Relaxed structures: Fm-3m BaO(100) on Fm-3m YN(100)

4 cells of BaO(100) on 5 of YN(100), with [01-1] along [01-3]; the film is strained by −1.0% and −1.0% in the plane and +0.9% along its normal. The learned potential PET-MAD placed the film on the substrate, for up to three pairs of terminations. DFT then relaxed up to 6 Å on each side of the interface, with the rest of the substrate held and the rest of the film rigid, and the same atoms of each slab alone.

The interface (28 Ba, 50 N, 28 O and 50 Y atoms), relaxed in r2SCAN+rVV10:
156
Lattice="3.4554 6.9108 0 -6.9108 3.4554 0 0 0 56" pbc="T T F"
Y -1.728 1.726 7.072
N -3.46 3.452 7.109
N -0.005 3.452 7.109
Y -5.183 5.181 7.072
Y -1.728 5.181 7.072
Y 1.728 5.181 7.072
N -3.46 6.907 7.109
N -0.005 6.907 7.109
N 3.451 6.907 7.109
Y -1.728 8.636 7.072
N -1.733 1.727 9.436
N -5.188 5.182 9.436
N -1.733 5.182 9.436
N 1.723 5.182 9.436
N -1.733 8.638 9.436
Y -6.907 3.456 9.454
Y -3.452 3.456 9.454
Y 0.003 3.456 9.454
Y -3.452 6.911 9.454
Y 0.003 6.911 9.454
N 0 0 11.907
Y -1.728 1.728 11.907
N -3.455 3.455 11.907
N 0 3.455 11.907
Y -5.183 5.183 11.907
Y -1.728 5.183 11.907
Y 1.728 5.183 11.907
N -3.455 6.911 11.907
N 0 6.911 11.907
Y -1.728 8.639 11.907
Y 0 0 14.35
N -1.728 1.728 14.35
Y -3.455 3.455 14.35
Y 0 3.455 14.35
N -5.183 5.183 14.35
N -1.728 5.183 14.35
N 1.728 5.183 14.35
Y -3.455 6.911 14.35
Y 0 6.911 14.35
N -1.728 8.639 14.35
N 0 0 16.794
Y -1.728 1.728 16.794
N -3.455 3.455 16.794
N 0 3.455 16.794
Y -5.183 5.183 16.794
Y -1.728 5.183 16.794
Y 1.728 5.183 16.794
N -3.455 6.911 16.794
N 0 6.911 16.794
Y -1.728 8.639 16.794
Y 0 0 19.237
N -1.728 1.728 19.237
Y -3.455 3.455 19.237
Y 0 3.455 19.237
N -5.183 5.183 19.237
N -1.728 5.183 19.237
N 1.728 5.183 19.237
Y -3.455 6.911 19.237
Y 0 6.911 19.237
N -1.728 8.639 19.237
N 0 0 21.68
Y -1.728 1.728 21.68
N -3.455 3.455 21.68
N 0 3.455 21.68
Y -5.183 5.183 21.68
Y -1.728 5.183 21.68
Y 1.728 5.183 21.68
N -3.455 6.911 21.68
N 0 6.911 21.68
Y -1.728 8.639 21.68
Y 0 0 24.123
N -1.728 1.728 24.123
Y -3.455 3.455 24.123
Y 0 3.455 24.123
N -5.183 5.183 24.123
N -1.728 5.183 24.123
N 1.728 5.183 24.123
Y -3.455 6.911 24.123
Y 0 6.911 24.123
N -1.728 8.639 24.123
Y -1.725 1.729 26.545
N -3.456 6.91 26.5
N -3.466 3.461 26.595
N 0.005 3.465 26.597
Y 1.765 5.149 26.585
Y -5.151 5.218 26.587
Y -1.763 5.213 26.585
N -0.005 6.903 26.594
Y -1.76 8.602 26.584
N -3.448 10.361 26.595
N -1.731 1.732 28.874
Y -3.48 3.425 28.899
Y -6.891 3.481 28.899
Y -0.026 3.481 28.906
Y 0.031 6.892 28.893
N -1.749 5.144 28.967
N -5.226 5.202 28.972
N 1.749 5.226 28.973
N -1.69 8.614 28.967
Y -3.449 6.9 29.344
O -3.445 6.875 31.62
Ba 0.909 2.361 32.188
Ba -2.412 4.298 32.189
Ba 2.412 5.95 32.179
Ba -0.899 7.901 32.185
O -5.127 3.401 32.443
O 0.03 5.062 32.442
O -1.718 1.653 32.474
O -2.58 4.319 34.943
O 2.599 5.933 34.948
O -0.917 7.713 34.933
Ba -1.719 1.667 34.998
O 0.926 2.527 34.957
Ba -5.175 3.396 35.013
Ba 0.007 5.123 35.012
Ba -3.453 6.853 35.039
O -1.719 1.666 37.794
Ba 0.873 2.53 37.794
O -5.174 3.394 37.794
Ba -2.582 4.257 37.794
O 0.009 5.121 37.794
Ba 2.601 5.985 37.794
O -3.446 6.849 37.794
Ba -0.855 7.713 37.794
Ba -1.719 1.666 40.577
O 0.873 2.53 40.577
Ba -5.174 3.394 40.577
O -2.582 4.257 40.577
Ba 0.009 5.121 40.577
O 2.601 5.985 40.577
Ba -3.446 6.849 40.577
O -0.855 7.713 40.577
O -1.719 1.666 43.361
Ba 0.873 2.53 43.361
O -5.174 3.394 43.361
Ba -2.582 4.257 43.361
O 0.009 5.121 43.361
Ba 2.601 5.985 43.361
O -3.446 6.849 43.361
Ba -0.855 7.713 43.361
Ba -1.716 1.67 46.157
O 0.867 2.53 46.217
Ba -5.172 3.397 46.157
O -2.588 4.258 46.217
Ba 0.011 5.125 46.157
O 2.595 5.985 46.217
Ba -3.444 6.853 46.157
O -0.86 7.713 46.217
O -1.717 1.655 48.762
O -5.172 3.383 48.762
O 0.011 5.111 48.762
O -3.444 6.838 48.762
Ba 0.873 2.529 48.912
Ba -2.583 4.257 48.912
Ba 2.601 5.984 48.912
Ba -0.855 7.712 48.912

The strained slab of Fm-3m BaO(100) alone (28 Ba and 28 O atoms), relaxed in r2SCAN+rVV10:
56
Lattice="3.4554 6.9108 0 -6.9108 3.4554 0 0 0 30.24" pbc="T T F"
Ba 0.872 2.527 6.798
Ba -2.583 4.256 6.798
Ba 2.599 5.983 6.798
Ba -0.856 7.712 6.797
O -1.714 1.654 6.943
O -5.17 3.382 6.943
O 0.013 5.11 6.943
O -3.441 6.837 6.943
Ba -1.719 1.663 9.548
O 0.873 2.526 9.461
Ba -5.174 3.391 9.548
O -2.583 4.254 9.462
Ba 0.009 5.119 9.548
O 2.6 5.982 9.461
Ba -3.446 6.847 9.548
O -0.855 7.71 9.462
O -1.718 1.663 12.343
Ba 0.874 2.527 12.343
O -5.173 3.391 12.343
Ba -2.581 4.255 12.343
O 0.01 5.119 12.343
Ba 2.602 5.982 12.343
O -3.445 6.846 12.343
Ba -0.854 7.71 12.343
Ba -1.718 1.663 15.126
O 0.874 2.527 15.126
Ba -5.173 3.391 15.126
O -2.581 4.255 15.126
Ba 0.01 5.119 15.126
O 2.602 5.982 15.126
Ba -3.445 6.846 15.126
O -0.854 7.71 15.126
O -1.718 1.663 17.909
Ba 0.874 2.527 17.909
O -5.173 3.391 17.909
Ba -2.581 4.255 17.909
O 0.01 5.119 17.909
Ba 2.602 5.982 17.909
O -3.445 6.846 17.909
Ba -0.854 7.71 17.909
Ba -1.716 1.667 20.706
Ba -5.171 3.395 20.706
Ba 0.012 5.122 20.706
Ba -3.443 6.85 20.706
O 0.868 2.527 20.765
O -2.587 4.255 20.765
O 2.596 5.983 20.765
O -0.859 7.71 20.765
O -1.716 1.652 23.311
O -5.171 3.38 23.311
O 0.012 5.108 23.311
O -3.444 6.835 23.311
Ba 0.874 2.526 23.461
Ba -2.582 4.254 23.461
Ba 2.601 5.982 23.461
Ba -0.854 7.71 23.461
